Relaxed structures: amorphous Co69Zr16Mo9Fe6

A learned potential made each cell by melting and quenching, and DFT then relaxed it at 0 K.

A cell of the glass, with its volume free (Co68Fe6Mo9Zr16), relaxed in r2SCAN:
99
Lattice="10.9329 0 0 0 10.9329 0 0 0 10.9329" pbc="T T T"
Co 5.63 2.843 0.114
Co 0.756 4.451 0.148
Co 2.573 5.976 0.052
Co 1.948 8.336 0.231
Zr 4.105 9.802 0.427
Co 9.713 2.989 0.468
Fe 7.509 4.187 0.462
Fe 5.074 5.324 0.519
Co 1.421 10.768 0.513
Mo 8.647 8.247 0.922
Fe 9.9 0.267 1.029
Co 0.88 1.989 1.156
Co 9.442 5.482 1.154
Co 5.833 7.851 1.443
Co 6.796 10.104 1.402
Zr 3.247 3.14 1.506
Mo 7.62 1.542 1.607
Co 10.834 9.071 1.636
Co 3.6 7.277 1.738
Co 5.187 1.04 1.863
Mo 0.612 6.767 2.055
Co 2.85 0.583 2.219
Co 5.881 3.632 2.272
Co 2.207 9.171 2.397
Fe 0.087 3.945 2.454
Co 2.214 5.123 2.544
Co 8.415 3.638 2.662
Zr 7.26 6.021 2.65
Co 0.682 0.112 2.807
Co 10.041 1.819 2.801
Co 4.54 5.386 2.872
Co 7.266 8.659 3.155
Fe 9.126 10.249 3.245
Co 9.414 7.766 3.35
Mo 4.608 9.534 3.353
Co 9.734 5.515 3.618
Co 6.565 0.01 3.722
Co 1.551 2.374 3.653
Co 4.004 1.552 3.928
Co 0.455 8.957 3.941
Co 6.153 2.285 4.019
Co 5.251 7.213 3.981
Co 8.326 1.405 4.142
Zr 2.57 7.158 4.28
Mo 3.359 4.019 4.513
Co 2.502 10.324 4.532
Co 0.983 4.781 4.72
Co 6.485 4.415 4.766
Zr 9.274 3.559 5.092
Zr 10.916 0.539 5.218
Co 10.872 6.806 5.188
Fe 9.559 8.853 5.521
Zr 6.513 8.767 5.552
Co 2.54 1.651 5.787
Co 8.334 10.822 5.879
Co 3.762 8.59 6.011
Zr 4.825 0.282 6.09
Co 7.115 1.969 6.124
Co 0.599 2.973 6.134
Co 4.859 2.977 6.054
Zr 8.392 6.376 6.072
Co 1.188 8.701 6.112
Zr 4.924 5.93 6.36
Co 1.958 6.345 6.702
Co 2.319 10.496 6.991
Co 7.211 4.26 7.072
Co 10.792 5.031 7.062
Zr 2.631 3.891 7.374
Co 8.129 8.697 7.506
Co 10.651 7.298 7.693
Co 0.961 1.417 7.765
Zr 9.153 2.059 7.757
Co 5.17 8.54 7.865
Zr 10.478 10.006 7.879
Mo 7.056 10.832 7.998
Co 3.311 1.544 8.105
Co 6.775 6.792 8.243
Zr 5.676 2.442 8.452
Zr 2.417 8.176 8.574
Co 3.828 5.82 8.816
Co 4.534 10.524 8.791
Co 0.131 3.441 8.883
Co 1.277 5.562 8.94
Zr 8.994 5.096 9.159
Co 6.081 4.858 9.335
Co 2.047 10.754 9.305
Co 8.923 7.844 9.405
Co 10.679 1.058 9.861
Co 3.609 3.799 9.902
Co 7.933 2.196 10.042
Co 1.801 2.267 9.959
Mo 6.601 8.829 9.985
Mo 8.446 10.598 10.011
Co 4.563 7.374 10.291
Co 10.862 9.405 10.254
Co 6.118 0.569 10.494
Co 3.844 1.306 10.486
Mo 10.904 6.947 10.544
Co 7.185 6.489 10.748

A cell of the glass, with its volume free (Co70Fe6Mo9Zr16), relaxed in r2SCAN:
101
Lattice="10.9679 0 0 0 10.9679 0 0 0 10.9679" pbc="T T T"
Fe 7.618 4.589 0.038
Co 8.436 6.904 0.128
Zr 9.188 9.662 0.222
Co 4.814 10.631 0.331
Co 0.766 5.714 0.444
Co 1.851 2.063 0.825
Mo 10.345 3.05 0.817
Mo 6.547 8.653 0.99
Co 0.96 10.107 0.975
Co 5.097 4.218 1.09
Co 6.918 0.268 1.158
Co 4.59 1.901 1.215
Co 0.061 7.888 1.211
Co 3.087 8.844 1.163
Co 2.745 4.118 1.332
Co 4.621 7.203 1.716
Co 9.217 0.94 1.871
Co 3.092 0.2 2.047
Zr 7.359 2.757 1.958
Zr 9.688 5.479 2.046
Co 8.543 7.934 2.276
Zr 6.744 5.861 2.407
Co 5.037 9.804 2.584
Co 10.262 9.807 2.643
Co 0.858 3.864 2.692
Zr 1.902 6.452 2.685
Mo 0.586 1.096 2.762
Co 5.5 1.007 3.229
Co 4.216 5.273 3.227
Mo 1.567 9.429 3.312
Zr 3.154 2.592 3.457
Co 9.639 2.94 3.469
Zr 7.81 10.044 3.496
Co 10.416 7.639 3.608
Co 3.721 8.2 3.741
Co 6.18 8.014 3.805
Co 5.725 3.527 3.875
Co 3.391 0.003 4.309
Co 7.981 4.36 4.332
Co 9.863 0.633 4.424
Co 8.343 6.918 4.471
Fe 0.541 2.681 4.913
Co 2.042 4.573 4.866
Zr 7.555 1.691 5.043
Zr 10.477 5.237 5.049
Co 1.21 7.317 5.033
Co 6.102 5.829 5.058
Co 3.549 6.339 5.26
Mo 5.429 10.181 5.253
Co 1.445 0.537 5.374
Co 4.883 1.812 5.405
Zr 10.428 9.376 5.579
Co 4.301 4.212 5.673
Co 5.036 7.856 5.914
Zr 2.702 9.031 6.127
Co 2.657 2.578 6.253
Co 6.567 3.728 6.33
Co 9.121 3.444 6.445
Co 8.069 5.624 6.488
Zr 7.441 8.296 6.645
Co 8.302 10.696 6.629
Mo 10.236 1.333 6.672
Fe 1.782 5.934 6.815
Co 3.57 0.433 6.908
Co 10.023 7.102 6.907
Co 0.742 3.66 7.142
Co 6.029 0.592 7.185
Co 0.827 10.466 7.459
Zr 5.427 6.002 7.787
Co 4.986 9.238 7.822
Co 7.903 1.77 7.908
Mo 4.86 2.672 7.851
Co 10.085 5.045 7.913
Co 0.887 8.07 7.902
Co 3.163 7.28 8.242
Co 2.992 4.368 8.269
Co 9.437 9.051 8.295
Zr 1.708 1.57 8.607
Mo 7.648 3.994 8.613
Co 8.335 6.477 8.707
Co 9.738 0.334 8.817
Fe 2.738 9.693 8.793
Co 10.047 2.802 8.923
Co 1.063 5.841 9.006
Co 4.401 0.47 9.159
Zr 6.967 10.517 9.335
Co 6.951 8.066 9.45
Co 5.32 4.381 9.681
Co 10.389 7.352 9.726
Co 0.447 9.787 9.651
Co 1.202 3.766 10.013
Fe 4.594 8.449 10.044
Mo 6.128 2.196 10.202
Co 9.811 4.965 10.201
Fe 3.533 2.949 10.261
Co 1.755 8.027 10.359
Co 8.546 1.693 10.485
Zr 3.342 5.891 10.57
Co 2.575 0.124 10.674
Co 6.018 6.362 10.724
Co 10.955 0.96 10.782

A cell of the glass, with its volume free (Co68Fe6Mo9Zr16), relaxed in r2SCAN:
99
Lattice="10.9273 0 0 0 10.9273 0 0 0 10.9273" pbc="T T T"
Zr 6.918 10.3 0.315
Zr 3.71 3.984 0.404
Zr 6.76 5.516 0.38
Fe 1.046 9.592 0.597
Co 2.166 0.917 0.756
Co 10.646 7.552 0.765
Co 8.055 7.811 0.808
Co 10.093 2.723 0.926
Co 5.583 8.145 1.083
Co 6.052 1.747 1.188
Co 7.785 3.224 1.451
Co 3.052 8.442 1.458
Co 9.54 9.672 1.46
Co 8.67 0.944 1.581
Co 4.566 10.505 1.56
Fe 1.297 3.176 1.758
Zr 1.739 6.109 1.855
Zr 9.632 5.084 2.068
Co 4.427 6.266 2.053
Co 0.3 0.493 2.158
Co 3.918 1.79 2.162
Co 5.598 4.054 2.192
Co 9.398 7.603 2.717
Co 6.863 6.729 2.754
Co 2.528 10.416 2.772
Co 6.57 0.293 2.912
Co 7.605 9.032 3.013
Co 3.305 4.153 3.085
Mo 0.505 8.885 3.081
Co 10.36 2.227 3.382
Co 8.042 2.102 3.646
Co 7.441 4.41 3.565
Zr 4.958 8.763 3.6
Co 9.247 10.778 3.593
Co 2.603 7.716 3.694
Mo 2.159 1.843 3.792
Co 0.903 4.18 3.831
Co 4.485 0.207 4.219
Zr 5.33 2.529 4.296
Co 10.898 6.448 4.273
Co 0.523 0.009 4.547
Co 8.467 6.435 4.476
Zr 5.051 5.731 4.56
Co 9.496 3.951 4.781
Co 2.281 5.816 4.883
Mo 9.588 8.704 5.108
Co 2.635 9.726 5.075
Co 6.78 7.862 5.3
Zr 7.161 10.714 5.333
Co 9.552 1.187 5.642
Co 0.589 2.504 5.613
Fe 2.973 3.682 5.57
Co 1.04 8.157 5.557
Co 7.513 2.717 5.824
Co 3.573 7.588 5.945
Mo 2.941 1.01 6.03
Co 0.351 4.89 5.993
Co 7.56 5.067 5.987
Co 9.64 6.354 6.649
Fe 5.604 4.106 6.665
Co 5.417 1.455 6.769
Co 0.58 10.393 6.759
Co 5.697 6.733 7.035
Zr 4.836 9.617 6.971
Co 3.682 5.382 7.069
Fe 9.188 10.175 7.135
Co 8.071 8.081 7.327
Mo 1.593 6.586 7.358
Zr 9.57 3.319 7.504
Co 1.613 3.854 7.526
Co 7.854 1.179 7.612
Co 2.321 9.121 7.609
Co 1.192 1.553 7.662
Co 10.707 8.275 7.671
Co 6.883 3.167 8.302
Mo 7.657 5.522 8.34
Co 7.067 10.06 8.319
Zr 3.956 3.007 8.403
Co 3.251 0.544 8.533
Co 10.08 0.838 8.503
Co 3.752 7.363 8.459
Co 10.88 5.306 8.611
Fe 5.838 0.965 9.104
Co 5.115 5.323 9.06
Co 1.129 10.466 9.231
Co 2.447 5.261 9.384
Zr 6.348 7.806 9.421
Zr 9.513 9.365 9.735
Mo 1.305 7.595 9.774
Zr 0.944 2.643 9.9
Mo 9.269 6.619 9.892
Mo 8.366 1.79 10.094
Zr 3.693 9.536 10.112
Co 9.036 4.153 10.187
Co 6.093 3.185 10.39
Co 4.183 1.29 10.646
Co 3.926 6.763 10.722
Co 10.481 0.537 10.878
Co 0.395 5.048 10.888

A cell of the glass, with its volume free (Co70Fe6Mo9Zr16), relaxed in r2SCAN:
101
Lattice="10.9891 0 0 0 10.9891 0 0 0 10.9891" pbc="T T T"
Co 1.89 5.029 0.057
Zr 8.483 4.103 0.182
Co 4.361 1.253 0.287
Co 3.013 7.38 0.266
Co 6.478 2.401 0.372
Zr 0.167 2.62 0.356
Co 7.378 8.349 0.563
Co 2.052 0.617 0.702
Co 5.882 4.775 0.855
Co 5.331 7.047 1.064
Zr 4.12 9.69 1.097
Co 10.507 5.481 1.169
Co 2.546 2.829 1.282
Mo 10.797 10.776 1.44
Co 7.65 6.211 1.518
Co 3.487 5.165 1.713
Fe 8.674 1.831 1.954
Co 1.438 6.647 2.086
Co 1.636 9.057 2.065
Co 8.45 10.29 2.061
Mo 4.859 2.878 2.172
Zr 9.804 7.943 2.329
Co 1.231 4.351 2.472
Co 3.474 0.861 2.606
Co 7.219 3.694 2.623
Co 3.557 7.483 2.613
Mo 0.597 1.717 2.894
Co 9.908 3.659 2.954
Zr 6.45 8.435 2.974
Zr 6.331 0.667 3.098
Zr 5.359 5.504 3.412
Co 8.649 5.592 3.388
Co 3.967 9.595 3.645
Co 10.924 5.904 3.848
Co 10.545 9.958 3.843
Mo 1.861 10.81 4.048
Co 9.137 0.894 4.056
Co 2.489 5.713 4.241
Zr 2.985 3.015 4.287
Fe 1.528 8.004 4.296
Co 8.157 9.704 4.45
Co 8.098 2.853 4.594
Co 5.672 2.971 4.647
Co 0.577 3.768 4.79
Co 4.123 7.512 4.796
Co 7.925 7.334 4.887
Fe 4.284 0.633 4.964
Co 7.138 5.098 5.023
Co 0.084 1.338 5.298
Co 5.736 9.49 5.373
Mo 10.169 7.909 5.544
Co 4.471 4.936 5.797
Zr 9.48 4.739 6.023
Co 5.939 6.924 6.015
Fe 1.009 5.93 6.129
Mo 3.142 9.361 6.099
Co 0.695 9.897 6.055
Co 9.449 10.67 6.119
Zr 6.846 0.827 6.273
Co 2.229 0.982 6.361
Co 9.131 2.097 6.718
Co 4.25 2.394 6.699
Co 2.355 4.095 6.717
Co 3.236 6.666 6.718
Co 7.682 9.178 6.755
Co 0.457 2.917 6.976
Zr 6.519 3.928 7.099
Co 4.257 0.087 7.365
Co 1.342 7.911 7.387
Co 0.095 0.668 7.605
Co 5.365 8.722 7.636
Mo 7.828 6.808 7.656
Co 10.176 6.583 7.774
Co 5.112 6.307 8.159
Zr 10.152 9.087 8.249
Co 1.895 10.198 8.192
Co 3.998 4.175 8.314
Co 8.707 0.096 8.526
Co 6.335 10.679 8.464
Co 8.578 4.67 8.623
Zr 0.252 4.692 8.948
Co 2.492 5.986 8.884
Fe 3.306 8.23 8.892
Zr 2.369 1.797 9.006
Co 5.184 1.817 8.973
Mo 7.649 2.192 9.008
Co 10.103 2.345 8.955
Co 7.556 8.747 9.147
Co 6.145 4.133 9.592
Co 4.106 10.479 9.569
Co 0.078 0.15 9.89
Co 5.401 8.242 10.001
Co 6.813 6.291 10.056
Co 4.367 5.82 10.288
Mo 9.095 6.923 10.286
Co 1.919 9.737 10.447
Zr 0.649 7.537 10.534
Fe 4.054 3.527 10.623
Co 9.03 1.083 10.822
Co 9.302 9.535 10.775
Zr 6.793 10.832 10.911
